Relaxed surfaces of GeCo2Al2 (P-3m1)

Miller indices refer to the conventional cell with roughly a = 4.0 Å, c = 4.8 Å. A slab's termination, or an adsorbate's site, needn't be the most stable one. Unless it was free, the lattice is the bulk crystal's, which may come from another functional.

A (01-11) slab (8 Al, 8 Co and 4 Ge atoms), relaxed in r2SCAN:
20
Lattice="3.9443 0 0 -1.9722 5.9787 0 0 0 24.155" pbc="T T F"
Al 1.972 3.393 7.196
Co 0 4.797 7.474
Ge 0 0.121 7.724
Co 1.972 1.221 8.402
Al 0 2.734 8.733
Al 0 5.193 9.827
Co 0 0.737 10.133
Ge 1.972 1.939 10.654
Co 0 3.175 11.235
Al 1.972 4.707 11.547
Al 0 1.148 12.608
Co 1.972 2.68 12.92
Ge 0 3.916 13.501
Co 1.972 5.118 14.022
Al 1.972 0.662 14.328
Al 1.972 3.121 15.422
Co 0 4.634 15.753
Ge 1.972 5.734 16.431
Co 1.972 1.058 16.681
Al 0 2.462 16.959

A (01-11) slab with Cl added as an adsorbate (16 Al, 1 Cl, 16 Co and 8 Ge atoms), relaxed in r2SCAN with the first 20 atoms held:
41
Lattice="1.9722 5.9787 0 -7.8887 0 0 0 0 24.155" pbc="T T F"
Al -5.917 3.393 5.946
Al -1.972 3.393 5.946
Co -3.944 4.797 6.224
Co 0 4.797 6.224
Ge -3.944 0.121 6.474
Ge 0 0.121 6.474
Co -5.917 1.221 7.152
Co -1.972 1.221 7.152
Al -3.944 2.734 7.483
Al 0 2.734 7.483
Al -3.944 5.193 8.577
Al 0 5.193 8.577
Co -3.944 0.737 8.883
Co 0 0.737 8.883
Ge -5.917 1.939 9.404
Ge -1.972 1.939 9.404
Co -3.944 3.175 9.985
Co 0 3.175 9.985
Al -5.917 4.707 10.297
Al -1.972 4.707 10.297
Al -3.953 1.149 11.365
Al 0.009 1.149 11.362
Co -5.91 2.677 11.685
Co -1.98 2.678 11.665
Ge -3.948 3.939 12.244
Ge 0.001 3.906 12.246
Co -5.921 5.124 12.767
Co -1.969 5.117 12.761
Al -1.971 0.648 13.061
Al -5.921 0.658 13.096
Al -2.013 3.12 14.129
Al -5.868 3.113 14.155
Co 0.012 4.605 14.501
Co -3.949 4.676 14.525
Ge -1.955 5.741 15.15
Ge -5.923 5.705 15.211
Co -1.969 1.054 15.395
Co -5.934 1.048 15.579
Al -0.047 2.458 15.626
Al -3.869 2.52 15.812
Cl -5.252 2.102 17.537

A (01-11) slab with Cl added as an adsorbate (16 Al, 1 Cl, 16 Co and 8 Ge atoms), relaxed in r2SCAN with the first 20 atoms held:
41
Lattice="1.9722 5.9787 0 -7.8887 0 0 0 0 24.155" pbc="T T F"
Al -5.917 3.393 5.946
Al -1.972 3.393 5.946
Co -3.944 4.797 6.224
Co 0 4.797 6.224
Ge -3.944 0.121 6.474
Ge 0 0.121 6.474
Co -5.917 1.221 7.152
Co -1.972 1.221 7.152
Al -3.944 2.734 7.483
Al 0 2.734 7.483
Al -3.944 5.193 8.577
Al 0 5.193 8.577
Co -3.944 0.737 8.883
Co 0 0.737 8.883
Ge -5.917 1.939 9.404
Ge -1.972 1.939 9.404
Co -3.944 3.175 9.985
Co 0 3.175 9.985
Al -5.917 4.707 10.297
Al -1.972 4.707 10.297
Al -3.941 1.15 11.359
Al -0.003 1.148 11.352
Co -5.913 2.682 11.674
Co -1.975 2.682 11.676
Ge -3.942 3.927 12.238
Ge -0.001 3.897 12.262
Co -5.919 5.112 12.775
Co -1.968 5.115 12.781
Al -5.925 0.672 13.066
Al -1.963 0.666 13.075
Al -5.847 3.115 14.183
Al -2.039 3.119 14.194
Co -0.004 4.641 14.495
Co -3.94 4.672 14.488
Ge -5.919 5.714 15.194
Ge -1.968 5.788 15.158
Co -5.937 1.061 15.409
Co -1.95 1.057 15.416
Al 0.004 2.483 15.647
Al -3.948 2.581 15.946
Cl -3.938 2.759 18.065

A (01-11) slab with OH added as an adsorbate (16 Al, 16 Co, 8 Ge, 1 H and 1 O atoms), relaxed in r2SCAN with the first 20 atoms held:
42
Lattice="1.9722 5.9787 0 -7.8887 0 0 0 0 24.155" pbc="T T F"
Al -5.917 3.393 5.946
Al -1.972 3.393 5.946
Co -3.944 4.797 6.224
Co 0 4.797 6.224
Ge -3.944 0.121 6.474
Ge 0 0.121 6.474
Co -5.917 1.221 7.152
Co -1.972 1.221 7.152
Al -3.944 2.734 7.483
Al 0 2.734 7.483
Al -3.944 5.193 8.577
Al 0 5.193 8.577
Co -3.944 0.737 8.883
Co 0 0.737 8.883
Ge -5.917 1.939 9.404
Ge -1.972 1.939 9.404
Co -3.944 3.175 9.985
Co 0 3.175 9.985
Al -5.917 4.707 10.297
Al -1.972 4.707 10.297
Al -3.962 1.148 11.362
Al 0.018 1.151 11.364
Co -5.913 2.676 11.689
Co -1.973 2.681 11.66
Ge 0.004 3.928 12.235
Ge -3.947 3.924 12.257
Co -5.916 5.128 12.76
Co -1.972 5.122 12.766
Al -1.973 0.644 13.043
Al -5.913 0.662 13.119
Al -1.941 3.109 14.108
Al -5.955 3.13 14.162
Co -0.008 4.613 14.514
Co -3.951 4.659 14.526
Ge -5.928 5.763 15.133
Ge -1.983 5.709 15.203
Co -1.985 1.043 15.376
Co -5.892 1.079 15.605
Al -3.876 2.459 15.625
Al -0.12 2.526 15.834
O -6.818 2.069 17.107
H -6.293 2.777 17.493

A (01-11) slab with OH added as an adsorbate (16 Al, 16 Co, 8 Ge, 1 H and 1 O atoms), relaxed in r2SCAN with the first 20 atoms held:
42
Lattice="1.9722 5.9787 0 -7.8887 0 0 0 0 24.155" pbc="T T F"
Al -5.917 3.393 5.946
Al -1.972 3.393 5.946
Co -3.944 4.797 6.224
Co 0 4.797 6.224
Ge -3.944 0.121 6.474
Ge 0 0.121 6.474
Co -5.917 1.221 7.152
Co -1.972 1.221 7.152
Al -3.944 2.734 7.483
Al 0 2.734 7.483
Al -3.944 5.193 8.577
Al 0 5.193 8.577
Co -3.944 0.737 8.883
Co 0 0.737 8.883
Ge -5.917 1.939 9.404
Ge -1.972 1.939 9.404
Co -3.944 3.175 9.985
Co 0 3.175 9.985
Al -5.917 4.707 10.297
Al -1.972 4.707 10.297
Al -3.939 1.149 11.358
Al -0.004 1.148 11.351
Co -5.912 2.681 11.672
Co -1.976 2.681 11.676
Ge -3.942 3.928 12.236
Ge -0.001 3.894 12.264
Co -5.92 5.113 12.775
Co -1.968 5.114 12.784
Al -5.924 0.67 13.06
Al -1.963 0.666 13.075
Al -5.839 3.112 14.18
Al -2.052 3.115 14.2
Co -0.006 4.64 14.494
Co -3.94 4.671 14.486
Ge -5.92 5.71 15.199
Ge -1.971 5.787 15.164
Co -1.949 1.049 15.416
Co -5.94 1.055 15.397
Al 0.009 2.474 15.633
Al -3.963 2.595 15.988
O -3.879 2.815 17.687
H -4.049 2.118 18.319
